Relaxed structures from a DFT study of CH3N adsorbed on Si-terminated MnP-type RhSi(011) (axes b < a < c)

They can include metastable forms and reference structures, such as a clean host or a free molecule. Learned potentials proposed many of the starting structures, and made any amorphous part.

A slab (CH3NRh48Si48), relaxed in rev-vdW-DF2 with the first 48 atoms held:
101
Lattice="13.2151 0 0 -5.5688 11.9845 0 0 0 22.5" pbc="T T F"
Si 12.645 1.027 6
Si 5.431 1.414 6
Si 7.949 4.023 6
Si 0.735 4.41 6
Si 3.253 7.019 6
Si 9.255 7.406 6
Si -1.443 10.016 6
Si 4.559 10.403 6
Rh 10.353 0.718 6.726
Rh 1.421 2.201 6.726
Rh 5.657 3.714 6.726
Rh 9.94 5.197 6.726
Rh 0.961 6.71 6.726
Rh 5.244 8.194 6.726
Rh -3.735 9.707 6.726
Rh 0.548 11.19 6.726
Rh 3.475 0.243 6.992
Rh 7.711 1.756 6.992
Rh -1.221 3.239 6.992
Rh 3.015 4.752 6.992
Rh 7.298 6.235 6.992
Rh -1.681 7.748 6.992
Rh 2.602 9.231 6.992
Rh 6.838 10.744 6.992
Si 3.701 2.543 7.718
Si 9.702 2.93 7.718
Si -0.995 5.539 7.718
Si 5.006 5.926 7.718
Si 7.524 8.535 7.718
Si 0.31 8.922 7.718
Si 2.828 11.531 7.718
Si -4.386 11.918 7.718
Si 0.161 2.173 8.795
Si 6.162 2.559 8.795
Si 8.68 5.169 8.795
Si 1.466 5.556 8.795
Si 3.984 8.165 8.795
Si -3.23 8.552 8.795
Si -0.712 11.161 8.795
Si 5.289 11.548 8.795
Rh 6.848 0.35 9.521
Rh 11.084 1.863 9.521
Rh 2.152 3.346 9.521
Rh 6.388 4.859 9.521
Rh -2.544 6.343 9.521
Rh 1.692 7.856 9.521
Rh 5.975 9.339 9.521
Rh -3.004 10.852 9.521
Rh 4.22 1.391 9.728
Rh 8.435 2.921 9.727
Rh -0.48 4.384 9.737
Rh 3.745 5.914 9.733
Rh 8.043 7.38 9.743
Rh -0.95 8.908 9.74
Rh 3.352 10.382 9.736
Rh 7.569 11.899 9.725
Si 9.14 0.717 10.475
Si 1.925 1.08 10.473
Si 4.419 3.701 10.475
Si 10.446 4.078 10.494
Si -0.273 6.69 10.476
Si 5.75 7.071 10.492
Si 8.255 9.691 10.469
Si 1.059 10.071 10.48
Si 11.689 0.764 11.62
Si 6.983 3.8 11.613
Si 5.612 0.456 11.665
Si 0.891 3.438 11.657
Si 9.417 6.374 11.659
Si 2.294 6.768 11.662
Si 4.731 9.429 11.659
Si -2.387 9.756 11.662
Rh 6.832 10.547 12.245
Rh 3.307 0.151 12.251
Rh 7.68 1.556 12.259
Rh -1.416 3.098 12.269
Rh 2.993 4.558 12.255
Rh 7.113 6.147 12.292
Rh -1.711 7.528 12.251
Rh 2.426 9.137 12.264
Rh 0.703 1.142 12.487
Rh 5.004 2.638 12.495
Rh 9.221 4.124 12.515
Rh 0.293 5.611 12.497
Rh 4.518 7.148 12.505
Rh 8.831 8.599 12.471
Rh -0.161 10.151 12.496
Rh 4.144 11.624 12.469
Si 2.698 2.325 13.031
Si 5.219 4.934 13.045
Si 0.518 7.921 13.035
Si 6.526 8.324 13.046
Si -4.157 10.909 13.028
Si -2.006 5.285 13.087
Si 1.856 11.306 13.082
Si 10.097 1.827 13.351
N 8.619 2.54 13.919
H 6.991 3.286 15.015
C 7.927 2.729 15.176
H 7.673 1.756 15.634
H 8.561 3.299 15.877

A slab (CH3NRh48Si48), relaxed in rev-vdW-DF2 with the first 48 atoms held:
101
Lattice="13.2151 0 0 -5.5688 11.9845 0 0 0 22.5" pbc="T T F"
Si 12.645 1.027 6
Si 5.431 1.414 6
Si 7.949 4.023 6
Si 0.735 4.41 6
Si 3.253 7.019 6
Si 9.255 7.406 6
Si -1.443 10.016 6
Si 4.559 10.403 6
Rh 10.353 0.718 6.726
Rh 1.421 2.201 6.726
Rh 5.657 3.714 6.726
Rh 9.94 5.197 6.726
Rh 0.961 6.71 6.726
Rh 5.244 8.194 6.726
Rh -3.735 9.707 6.726
Rh 0.548 11.19 6.726
Rh 3.475 0.243 6.992
Rh 7.711 1.756 6.992
Rh -1.221 3.239 6.992
Rh 3.015 4.752 6.992
Rh 7.298 6.235 6.992
Rh -1.681 7.748 6.992
Rh 2.602 9.231 6.992
Rh 6.838 10.744 6.992
Si 3.701 2.543 7.718
Si 9.702 2.93 7.718
Si -0.995 5.539 7.718
Si 5.006 5.926 7.718
Si 7.524 8.535 7.718
Si 0.31 8.922 7.718
Si 2.828 11.531 7.718
Si -4.386 11.918 7.718
Si 0.161 2.173 8.795
Si 6.162 2.559 8.795
Si 8.68 5.169 8.795
Si 1.466 5.556 8.795
Si 3.984 8.165 8.795
Si -3.23 8.552 8.795
Si -0.712 11.161 8.795
Si 5.289 11.548 8.795
Rh 6.848 0.35 9.521
Rh 11.084 1.863 9.521
Rh 2.152 3.346 9.521
Rh 6.388 4.859 9.521
Rh -2.544 6.343 9.521
Rh 1.692 7.856 9.521
Rh 5.975 9.339 9.521
Rh -3.004 10.852 9.521
Rh 4.221 1.396 9.733
Rh 8.441 2.925 9.712
Rh -0.473 4.392 9.727
Rh 3.744 5.914 9.731
Rh 8.047 7.386 9.734
Rh -0.95 8.909 9.732
Rh 7.564 11.904 9.722
Rh 3.372 10.42 9.787
Si 9.138 0.734 10.495
Si 1.923 1.081 10.483
Si 4.425 3.704 10.478
Si 10.442 4.08 10.487
Si -0.272 6.697 10.486
Si 5.752 7.07 10.479
Si 8.257 9.693 10.474
Si 1.052 10.079 10.481
Si 11.685 0.808 11.64
Si 5.612 0.452 11.661
Si 0.907 3.456 11.665
Si 7.005 3.775 11.654
Si 9.441 6.442 11.672
Si 2.312 6.779 11.664
Si 4.741 9.414 11.653
Si -2.38 9.775 11.662
Rh 7.717 1.558 12.204
Rh -1.392 3.159 12.234
Rh 6.835 10.553 12.234
Rh 3.307 0.165 12.259
Rh 3.01 4.568 12.261
Rh 7.134 6.149 12.256
Rh -1.684 7.562 12.267
Rh 2.424 9.148 12.251
Rh 0.699 1.154 12.507
Rh 5.009 2.627 12.49
Rh 9.216 4.149 12.505
Rh 0.319 5.634 12.503
Rh 4.538 7.15 12.505
Rh 8.839 8.623 12.496
Rh -0.161 10.157 12.502
Rh 4.156 11.555 12.523
Si 2.7 2.337 13.047
Si 5.24 4.931 13.041
Si 0.54 7.941 13.05
Si 6.544 8.322 13.04
Si -4.153 10.93 13.027
Si -1.988 5.315 13.054
Si 1.826 11.346 13.086
Si 9.887 1.994 13.251
N 10.166 0.699 14.314
H 12.284 0.651 14.661
C 11.306 0.415 15.146
H 5.753 11.341 15.447
H 11.236 1.03 16.062

A slab (CH3NRh48Si48), relaxed in rev-vdW-DF2 with the first 48 atoms held:
101
Lattice="13.2151 0 0 -5.5688 11.9845 0 0 0 22.5" pbc="T T F"
Si 12.645 1.027 6
Si 5.431 1.414 6
Si 7.949 4.023 6
Si 0.735 4.41 6
Si 3.253 7.019 6
Si 9.255 7.406 6
Si -1.443 10.016 6
Si 4.559 10.403 6
Rh 10.353 0.718 6.726
Rh 1.421 2.201 6.726
Rh 5.657 3.714 6.726
Rh 9.94 5.197 6.726
Rh 0.961 6.71 6.726
Rh 5.244 8.194 6.726
Rh -3.735 9.707 6.726
Rh 0.548 11.19 6.726
Rh 3.475 0.243 6.992
Rh 7.711 1.756 6.992
Rh -1.221 3.239 6.992
Rh 3.015 4.752 6.992
Rh 7.298 6.235 6.992
Rh -1.681 7.748 6.992
Rh 2.602 9.231 6.992
Rh 6.838 10.744 6.992
Si 3.701 2.543 7.718
Si 9.702 2.93 7.718
Si -0.995 5.539 7.718
Si 5.006 5.926 7.718
Si 7.524 8.535 7.718
Si 0.31 8.922 7.718
Si 2.828 11.531 7.718
Si -4.386 11.918 7.718
Si 0.161 2.173 8.795
Si 6.162 2.559 8.795
Si 8.68 5.169 8.795
Si 1.466 5.556 8.795
Si 3.984 8.165 8.795
Si -3.23 8.552 8.795
Si -0.712 11.161 8.795
Si 5.289 11.548 8.795
Rh 6.848 0.35 9.521
Rh 11.084 1.863 9.521
Rh 2.152 3.346 9.521
Rh 6.388 4.859 9.521
Rh -2.544 6.343 9.521
Rh 1.692 7.856 9.521
Rh 5.975 9.339 9.521
Rh -3.004 10.852 9.521
Rh 4.221 1.395 9.735
Rh 8.441 2.919 9.733
Rh -0.473 4.39 9.733
Rh 3.744 5.913 9.731
Rh -0.953 8.909 9.724
Rh 3.35 10.385 9.735
Rh 7.568 11.917 9.713
Rh 8.068 7.424 9.79
Si 9.122 0.709 10.48
Si 1.924 1.081 10.494
Si 4.423 3.704 10.487
Si 10.45 4.072 10.482
Si -0.265 6.697 10.478
Si 5.747 7.082 10.48
Si 8.257 9.729 10.479
Si 1.054 10.07 10.48
Si 9.435 6.414 11.649
Si -2.407 9.797 11.643
Si 5.603 0.461 11.666
Si 11.706 0.781 11.656
Si 0.922 3.45 11.672
Si 7.006 3.78 11.665
Si 2.308 6.779 11.663
Si 4.74 9.439 11.665
Rh 7.117 6.145 12.241
Rh -1.691 7.563 12.24
Rh 6.838 10.543 12.195
Rh 3.302 0.154 12.259
Rh 7.707 1.574 12.263
Rh -1.381 3.156 12.263
Rh 3.011 4.568 12.267
Rh 2.435 9.153 12.26
Rh 0.703 1.151 12.512
Rh 5.011 2.636 12.503
Rh 9.234 4.153 12.506
Rh 0.315 5.631 12.501
Rh 4.528 7.155 12.494
Rh 8.837 8.565 12.501
Rh -0.169 10.147 12.491
Rh 4.137 11.618 12.494
Si 9.938 1.936 13.041
Si -1.98 5.329 13.045
Si 0.536 7.94 13.033
Si 1.83 11.326 13.039
Si 2.705 2.325 13.056
Si 5.237 4.944 13.053
Si 6.509 8.344 13.095
Si -4.176 10.973 13.241
N -3.871 9.665 14.271
H 7.694 9.059 15.469
C 8.806 9.151 15.494
H 9.212 8.149 15.71
H -4.14 9.82 16.332

A slab (CH3NRh48Si48), relaxed in rev-vdW-DF2 with the first 48 atoms held:
101
Lattice="13.2151 0 0 -5.5688 11.9845 0 0 0 22.5" pbc="T T F"
Si 12.645 1.027 6
Si 5.431 1.414 6
Si 7.949 4.023 6
Si 0.735 4.41 6
Si 3.253 7.019 6
Si 9.255 7.406 6
Si -1.443 10.016 6
Si 4.559 10.403 6
Rh 10.353 0.718 6.726
Rh 1.421 2.201 6.726
Rh 5.657 3.714 6.726
Rh 9.94 5.197 6.726
Rh 0.961 6.71 6.726
Rh 5.244 8.194 6.726
Rh -3.735 9.707 6.726
Rh 0.548 11.19 6.726
Rh 3.475 0.243 6.992
Rh 7.711 1.756 6.992
Rh -1.221 3.239 6.992
Rh 3.015 4.752 6.992
Rh 7.298 6.235 6.992
Rh -1.681 7.748 6.992
Rh 2.602 9.231 6.992
Rh 6.838 10.744 6.992
Si 3.701 2.543 7.718
Si 9.702 2.93 7.718
Si -0.995 5.539 7.718
Si 5.006 5.926 7.718
Si 7.524 8.535 7.718
Si 0.31 8.922 7.718
Si 2.828 11.531 7.718
Si -4.386 11.918 7.718
Si 0.161 2.173 8.795
Si 6.162 2.559 8.795
Si 8.68 5.169 8.795
Si 1.466 5.556 8.795
Si 3.984 8.165 8.795
Si -3.23 8.552 8.795
Si -0.712 11.161 8.795
Si 5.289 11.548 8.795
Rh 6.848 0.35 9.521
Rh 11.084 1.863 9.521
Rh 2.152 3.346 9.521
Rh 6.388 4.859 9.521
Rh -2.544 6.343 9.521
Rh 1.692 7.856 9.521
Rh 5.975 9.339 9.521
Rh -3.004 10.852 9.521
Rh 4.22 1.391 9.728
Rh 8.436 2.921 9.727
Rh -0.48 4.384 9.737
Rh 3.745 5.914 9.733
Rh 8.043 7.38 9.743
Rh -0.95 8.908 9.74
Rh 3.352 10.382 9.736
Rh 7.569 11.899 9.725
Si 9.14 0.717 10.475
Si 1.925 1.08 10.473
Si 4.419 3.701 10.476
Si 10.446 4.078 10.494
Si -0.273 6.69 10.476
Si 5.75 7.071 10.492
Si 8.255 9.691 10.469
Si 1.059 10.071 10.48
Si 11.69 0.763 11.62
Si 6.983 3.801 11.613
Si 5.612 0.456 11.665
Si 0.891 3.437 11.657
Si 9.417 6.374 11.659
Si 2.294 6.768 11.662
Si 4.731 9.428 11.658
Si -2.387 9.756 11.662
Rh 6.832 10.547 12.245
Rh 3.306 0.15 12.25
Rh 7.68 1.557 12.259
Rh -1.416 3.098 12.269
Rh 2.993 4.558 12.255
Rh 7.113 6.147 12.293
Rh -1.711 7.528 12.251
Rh 2.426 9.137 12.265
Rh 0.703 1.142 12.487
Rh 5.005 2.637 12.495
Rh 9.221 4.124 12.516
Rh 0.293 5.611 12.497
Rh 4.518 7.148 12.505
Rh 8.831 8.598 12.471
Rh -0.16 10.151 12.496
Rh 4.143 11.624 12.468
Si 2.699 2.325 13.03
Si 5.219 4.934 13.044
Si 0.518 7.921 13.035
Si 6.526 8.324 13.046
Si -4.157 10.909 13.028
Si -2.006 5.285 13.087
Si 1.855 11.306 13.083
Si 10.099 1.826 13.351
N 8.62 2.537 13.919
H 6.996 3.287 15.021
C 7.931 2.724 15.179
H 7.672 1.75 15.632
H 8.568 3.288 15.881

A slab (CH3NRh48Si48), relaxed in rev-vdW-DF2 with the first 48 atoms held:
101
Lattice="13.2151 0 0 -5.5688 11.9845 0 0 0 22.5" pbc="T T F"
Si 12.645 1.027 6
Si 5.431 1.414 6
Si 7.949 4.023 6
Si 0.735 4.41 6
Si 3.253 7.019 6
Si 9.255 7.406 6
Si -1.443 10.016 6
Si 4.559 10.403 6
Rh 10.353 0.718 6.726
Rh 1.421 2.201 6.726
Rh 5.657 3.714 6.726
Rh 9.94 5.197 6.726
Rh 0.961 6.71 6.726
Rh 5.244 8.194 6.726
Rh -3.735 9.707 6.726
Rh 0.548 11.19 6.726
Rh 3.475 0.243 6.992
Rh 7.711 1.756 6.992
Rh -1.221 3.239 6.992
Rh 3.015 4.752 6.992
Rh 7.298 6.235 6.992
Rh -1.681 7.748 6.992
Rh 2.602 9.231 6.992
Rh 6.838 10.744 6.992
Si 3.701 2.543 7.718
Si 9.702 2.93 7.718
Si -0.995 5.539 7.718
Si 5.006 5.926 7.718
Si 7.524 8.535 7.718
Si 0.31 8.922 7.718
Si 2.828 11.531 7.718
Si -4.386 11.918 7.718
Si 0.161 2.173 8.795
Si 6.162 2.559 8.795
Si 8.68 5.169 8.795
Si 1.466 5.556 8.795
Si 3.984 8.165 8.795
Si -3.23 8.552 8.795
Si -0.712 11.161 8.795
Si 5.289 11.548 8.795
Rh 6.848 0.35 9.521
Rh 11.084 1.863 9.521
Rh 2.152 3.346 9.521
Rh 6.388 4.859 9.521
Rh -2.544 6.343 9.521
Rh 1.692 7.856 9.521
Rh 5.975 9.339 9.521
Rh -3.004 10.852 9.521
Rh 4.216 1.391 9.729
Rh 8.434 2.927 9.713
Rh -0.48 4.379 9.724
Rh 3.741 5.91 9.725
Rh 8.044 7.388 9.736
Rh -0.95 8.902 9.728
Rh 7.572 11.909 9.693
Rh 3.371 10.418 9.799
Si 9.175 0.756 10.47
Si 1.908 1.073 10.457
Si 4.421 3.7 10.469
Si 10.449 4.052 10.463
Si -0.27 6.687 10.476
Si 5.748 7.067 10.482
Si 8.238 9.711 10.465
Si 1.053 10.07 10.476
Si 5.589 0.415 11.64
Si 0.909 3.42 11.648
Si 6.991 3.773 11.633
Si 4.738 9.376 11.649
Si -2.381 9.744 11.644
Si 9.442 6.442 11.651
Si 2.307 6.755 11.657
Rh 3.306 0.146 12.232
Rh 7.669 1.535 12.197
Rh -1.404 3.069 12.21
Rh 3.017 4.556 12.255
Rh 7.136 6.137 12.257
Rh -1.685 7.534 12.253
Rh 2.41 9.108 12.253
Rh 6.802 10.513 12.313
Rh 4.105 11.524 12.437
Rh 5.013 2.608 12.474
Rh 9.211 4.163 12.486
Rh 0.306 5.588 12.484
Rh 4.535 7.127 12.51
Rh 8.822 8.605 12.476
Rh -0.171 10.123 12.494
Rh 0.766 1.156 12.554
Si 11.736 0.737 12.789
Si 2.735 2.335 13.047
Si 5.242 4.912 13.038
Si -1.979 5.268 13.038
Si 0.533 7.899 13.048
Si -4.138 10.896 12.997
Si 6.533 8.286 13.084
Si 1.804 11.312 13.069
Si 9.7 2.043 13.216
N 10.49 0.744 14.123
C 10.421 0.179 15.464
H 5.36 11.188 15.483
H 9.373 0.043 15.773
H 10.92 0.858 16.176
